Relaxed crystal structures

V3Fe (Pm-3n), relaxed in r2SCAN:
{"group": "Pm-3n", "cell": {"a": 4.64}, "sites": [["V", "6c", 0.25, 0, 0.5], ["Fe", "2a", 0, 0, 0]]}

V3Fe (Pm-3n), relaxed in PBEsol:
{"group": "Pm-3n", "cell": {"a": 4.589}, "sites": [["V", "6c", 0.25, 0, 0.5], ["Fe", "2a", 0, 0, 0]]}
